Relaxed crystal structures

EuPdAg4 (R3m), relaxed in r2SCAN:
{"group": "R3m", "cell": {"a": 5.482, "c": 13.605}, "sites": [["Eu", "3a", 0, 0, 0], ["Pd", "3a", 0, 0, 0.3719], ["Ag", "3a", 0, 0, 0.7482], ["Ag", "9b", 0.1675, 0.8325, 0.2048]]}

EuPt4Ag (F-43m), relaxed in r2SCAN:
{"group": "F-43m", "cell": {"a": 7.584}, "sites": [["Eu", "4a", 0, 0, 0], ["Ag", "4c", 0.25, 0.25, 0.25], ["Pt", "16e", 0.6247, 0.6247, 0.6247]]}

EuPt4B (P6/mmm), relaxed in r2SCAN:
{"group": "P6/mmm", "cell": {"a": 5.488, "c": 7.585}, "sites": [["Eu", "1a", 0, 0, 0], ["Eu", "1b", 0, 0, 0.5], ["Pt", "2c", "1/3", "2/3", 0], ["B", "2d", "1/3", "2/3", 0.5], ["Pt", "6i", 0.5, 0, 0.3009]]}

EuScIr4 (F-43m), relaxed in r2SCAN:
{"group": "F-43m", "cell": {"a": 7.489}, "sites": [["Eu", "4a", 0, 0, 0], ["Sc", "4c", 0.25, 0.25, 0.25], ["Ir", "16e", 0.6247, 0.6247, 0.6247]]}

EuThIr4 (F-43m), relaxed in r2SCAN:
{"group": "F-43m", "cell": {"a": 7.643}, "sites": [["Eu", "4a", 0, 0, 0], ["Th", "4c", 0.25, 0.25, 0.25], ["Ir", "16e", 0.6254, 0.6254, 0.6254]]}

EuReB4 (Cmmm), relaxed in r2SCAN:
{"group": "Cmmm", "cell": {"a": 7.433, "b": 9.547, "c": 3.613}, "sites": [["Eu", "4i", 0, 0.3009, 0], ["Re", "4g", 0.1685, 0, 0], ["B", "4h", 0.3701, 0, 0.5], ["B", "8q", 0.2221, 0.1556, 0.5], ["B", "4j", 0, 0.0911, 0.5]]}

EuTcB4 (Cmmm), relaxed in r2SCAN:
{"group": "Cmmm", "cell": {"a": 7.424, "b": 9.517, "c": 3.614}, "sites": [["Eu", "4i", 0, 0.3012, 0], ["Tc", "4g", 0.1676, 0, 0], ["B", "4h", 0.3698, 0, 0.5], ["B", "8q", 0.2223, 0.1556, 0.5], ["B", "4j", 0, 0.0909, 0.5]]}
